Relaxed structures from a DFT study of HCl adsorbed on α-cristobalite SiO2(101) with 4.9 Cl per nm²

They can include metastable forms and reference structures, such as a clean host or a free molecule. Learned potentials proposed many of the starting structures, and made any amorphous part.

A slab (Cl9H9O56Si32), relaxed in r2SCAN+rVV10 with the first 40 atoms held:
106
Lattice="12.8567 0 0 -2.0524 12.6918 0 0 0 26" pbc="T T F"
H 7.08 2.814 5
H 3.353 5.987 5
H -0.375 9.16 5
H 8.755 12.333 5
H 1.73 0.184 5.474
H 10.859 3.357 5.474
H 7.132 6.53 5.474
H 3.405 9.703 5.474
O 5.86 1.102 6.332
O 2.133 4.275 6.332
O 11.262 7.448 6.332
O 7.535 10.621 6.332
Si 6.589 2.542 6.355
Si 2.862 5.715 6.355
Si -0.866 8.888 6.355
Si 8.264 12.061 6.355
Si 2.254 0.294 6.843
O 9.267 0.518 6.773
Si 11.383 3.467 6.843
O 5.539 3.691 6.773
Si 7.656 6.64 6.843
O 1.812 6.864 6.773
Si 3.929 9.813 6.843
O 10.941 10.037 6.773
O 0 2.816 6.898
O 9.129 5.989 6.898
O 5.402 9.162 6.898
O 1.675 12.335 6.898
Si 5.232 0.017 7.345
O 2.383 1.84 7.29
Si 1.505 3.19 7.345
O 11.512 5.013 7.29
Si 10.634 6.363 7.345
O 7.785 8.186 7.29
Si 6.907 9.536 7.345
O 4.058 11.358 7.29
O 7.806 2.577 7.414
O 4.078 5.75 7.414
O 0.351 8.923 7.414
O 9.48 12.096 7.414
Si 9.105 1.718 7.844
Si 5.376 4.892 7.841
Si 1.649 8.064 7.841
Si 10.778 11.238 7.843
O 10.406 2.675 7.865
O 6.679 5.847 7.865
O 2.953 9.02 7.865
O -0.774 12.192 7.865
O 5.261 0.644 8.835
O 1.539 3.83 8.831
O 10.668 6.988 8.834
O 6.941 10.16 8.838
O 8.918 1.11 9.326
O 5.174 4.284 9.319
O 1.448 7.458 9.321
O 10.574 10.64 9.326
Si 4.759 0.387 10.346
O 0.308 2.11 10.335
Si 1.033 3.554 10.338
Si 10.165 6.735 10.345
O 9.423 5.303 10.393
O 5.703 8.474 10.395
Si 6.442 9.908 10.35
O 1.982 11.638 10.39
O 11.043 0.62 10.832
Si 9.569 1.278 10.797
O 3.717 1.54 10.776
O 7.308 3.782 10.795
Si 5.836 4.445 10.784
O -0.014 4.698 10.787
O 3.585 6.958 10.795
Si 2.109 7.615 10.787
O 9.126 7.897 10.759
O -0.144 10.134 10.79
Si -1.618 10.794 10.792
O 5.404 11.068 10.775
O 9.716 2.837 11.187
O 5.989 6.003 11.184
O 2.255 9.171 11.194
O -1.47 12.348 11.206
Si 12.54 0.988 11.31
Si 8.792 4.148 11.32
Si 5.069 7.317 11.317
Si 1.339 10.49 11.318
O 6.008 0.457 11.365
O 2.275 3.611 11.37
O 11.415 6.795 11.364
O 7.686 9.967 11.379
O 8.6 0.528 11.841
Si 3.564 2.758 11.83
O 4.878 3.69 11.833
Si -0.163 5.927 11.831
O 1.159 6.847 11.833
Si 8.974 9.103 11.827
O 10.294 10.021 11.841
Si 5.239 12.288 11.822
Cl 12.554 1.692 13.206
Cl 1.263 11.094 13.245
Cl 8.719 4.739 13.251
Cl 5.001 7.911 13.25
Cl 3.316 2.073 13.709
Cl -0.442 5.268 13.715
Cl 8.702 8.357 13.683
Cl 4.931 11.588 13.695
Cl 8.553 11.922 14.459
H 7.593 11.079 14.564

A slab (Cl9H9O56Si32), relaxed in r2SCAN+rVV10 with the first 40 atoms held:
106
Lattice="12.8567 0 0 -2.0524 12.6918 0 0 0 26" pbc="T T F"
H 7.08 2.814 5
H 3.353 5.987 5
H -0.375 9.16 5
H 8.755 12.333 5
H 1.73 0.184 5.474
H 10.859 3.357 5.474
H 7.132 6.53 5.474
H 3.405 9.703 5.474
O 5.86 1.102 6.332
O 2.133 4.275 6.332
O 11.262 7.448 6.332
O 7.535 10.621 6.332
Si 6.589 2.542 6.355
Si 2.862 5.715 6.355
Si -0.866 8.888 6.355
Si 8.264 12.061 6.355
Si 2.254 0.294 6.843
O 9.267 0.518 6.773
Si 11.383 3.467 6.843
O 5.539 3.691 6.773
Si 7.656 6.64 6.843
O 1.812 6.864 6.773
Si 3.929 9.813 6.843
O 10.941 10.037 6.773
O 0 2.816 6.898
O 9.129 5.989 6.898
O 5.402 9.162 6.898
O 1.675 12.335 6.898
Si 5.232 0.017 7.345
O 2.383 1.84 7.29
Si 1.505 3.19 7.345
O 11.512 5.013 7.29
Si 10.634 6.363 7.345
O 7.785 8.186 7.29
Si 6.907 9.536 7.345
O 4.058 11.358 7.29
O 7.806 2.577 7.414
O 4.078 5.75 7.414
O 0.351 8.923 7.414
O 9.48 12.096 7.414
Si 9.103 1.718 7.842
Si 5.376 4.892 7.844
Si 1.65 8.064 7.844
Si 10.778 11.238 7.841
O 10.407 2.674 7.866
O 6.68 5.846 7.865
O 2.952 9.021 7.865
O -0.775 12.193 7.865
O 5.267 0.643 8.834
O 1.54 3.815 8.838
O 10.663 6.991 8.835
O 6.941 10.176 8.831
O 8.903 1.112 9.321
O 5.173 4.296 9.328
O 1.46 7.456 9.325
O 10.577 10.631 9.32
Si 4.767 0.385 10.345
Si 10.167 6.731 10.347
O 5.716 8.452 10.337
Si 6.438 9.897 10.339
O 0.307 2.125 10.393
Si 1.042 3.56 10.351
O 9.444 5.289 10.39
O 1.975 11.643 10.389
O 11.042 0.612 10.792
Si 9.566 1.268 10.786
O 3.725 1.543 10.763
O 7.314 3.791 10.789
Si 5.839 4.448 10.794
O 0.003 4.718 10.78
O 3.59 6.964 10.822
Si 2.115 7.621 10.795
O 9.123 7.881 10.78
O -0.143 10.129 10.793
Si -1.617 10.79 10.785
O 5.39 11.039 10.791
O 9.71 2.822 11.196
O 5.984 6.001 11.212
O 2.262 9.179 11.188
O -1.465 12.347 11.188
Si 12.526 0.971 11.316
Si 8.798 4.144 11.319
Si 5.083 7.332 11.31
Si 1.34 10.491 11.318
O 6.017 0.446 11.364
O 2.288 3.619 11.377
O 11.417 6.802 11.364
O 7.682 9.956 11.367
O 8.618 0.496 11.833
Si 3.575 2.754 11.824
O 4.897 3.669 11.84
Si -0.159 5.938 11.828
O 1.153 6.868 11.841
Si 8.97 9.101 11.832
O 10.284 10.032 11.834
Si 5.242 12.27 11.833
Cl 12.454 1.57 13.248
Cl 8.721 4.75 13.245
Cl 5.081 8.04 13.204
Cl 1.269 11.087 13.248
Cl 3.3 2.012 13.684
Cl -0.46 5.245 13.7
Cl 8.715 8.421 13.71
Cl 4.963 11.617 13.718
Cl 3.192 5.568 14.485
H 2.437 4.55 14.681

A slab (Cl9H9O56Si32), relaxed in r2SCAN+rVV10 with the first 40 atoms held:
106
Lattice="12.8567 0 0 -2.0524 12.6918 0 0 0 26" pbc="T T F"
H 7.08 2.814 5
H 3.353 5.987 5
H -0.375 9.16 5
H 8.755 12.333 5
H 1.73 0.184 5.474
H 10.859 3.357 5.474
H 7.132 6.53 5.474
H 3.405 9.703 5.474
O 5.86 1.102 6.332
O 2.133 4.275 6.332
O 11.262 7.448 6.332
O 7.535 10.621 6.332
Si 6.589 2.542 6.355
Si 2.862 5.715 6.355
Si -0.866 8.888 6.355
Si 8.264 12.061 6.355
Si 2.254 0.294 6.843
O 9.267 0.518 6.773
Si 11.383 3.467 6.843
O 5.539 3.691 6.773
Si 7.656 6.64 6.843
O 1.812 6.864 6.773
Si 3.929 9.813 6.843
O 10.941 10.037 6.773
O 0 2.816 6.898
O 9.129 5.989 6.898
O 5.402 9.162 6.898
O 1.675 12.335 6.898
Si 5.232 0.017 7.345
O 2.383 1.84 7.29
Si 1.505 3.19 7.345
O 11.512 5.013 7.29
Si 10.634 6.363 7.345
O 7.785 8.186 7.29
Si 6.907 9.536 7.345
O 4.058 11.358 7.29
O 7.806 2.577 7.414
O 4.078 5.75 7.414
O 0.351 8.923 7.414
O 9.48 12.096 7.414
Si 9.104 1.719 7.844
Si 5.376 4.891 7.842
Si 1.649 8.064 7.842
Si 10.778 11.237 7.842
O 10.408 2.674 7.865
O 6.679 5.847 7.865
O 2.952 9.02 7.865
O -0.775 12.192 7.865
O 5.264 0.645 8.836
O 1.541 3.82 8.834
O 10.665 6.997 8.833
O 6.94 10.165 8.835
O 8.912 1.12 9.329
O 5.177 4.283 9.322
O 1.449 7.457 9.322
O 10.578 10.627 9.32
Si 4.764 0.381 10.346
Si 1.047 3.556 10.348
Si 10.173 6.726 10.346
Si 6.447 9.894 10.346
O 0.322 2.115 10.381
O 9.451 5.283 10.368
O 5.719 8.456 10.381
O 1.986 11.633 10.383
O 11.051 0.62 10.805
Si 9.577 1.277 10.795
O 3.724 1.532 10.786
O 7.321 3.783 10.786
Si 5.846 4.439 10.785
O 0.003 4.705 10.782
O 3.59 6.954 10.79
Si 2.115 7.612 10.786
O 9.127 7.872 10.791
O -0.138 10.124 10.789
Si -1.611 10.785 10.783
O 5.395 11.04 10.782
O 9.713 2.829 11.216
O 5.99 5.994 11.192
O 2.265 9.169 11.19
O -1.459 12.341 11.184
Si 12.542 0.972 11.32
Si 8.802 4.153 11.317
Si 5.075 7.311 11.314
Si 1.346 10.485 11.313
O 6.018 0.442 11.365
O 2.299 3.623 11.366
O 11.425 6.792 11.363
O 7.696 9.964 11.365
O 8.623 0.494 11.834
Si 3.576 2.756 11.835
O 4.899 3.673 11.837
Si -0.154 5.926 11.833
O 1.167 6.85 11.839
Si 8.977 9.099 11.835
O 10.296 10.023 11.836
Si 5.249 12.272 11.813
Cl 12.497 1.578 13.244
Cl 8.721 4.815 13.222
Cl 5.005 7.927 13.239
Cl 1.28 11.096 13.239
Cl 3.307 2.077 13.712
Cl -0.432 5.245 13.707
Cl 8.7 8.439 13.718
Cl 4.981 11.592 13.706
H 8.583 0.586 14.693
Cl 9.202 1.619 15.142
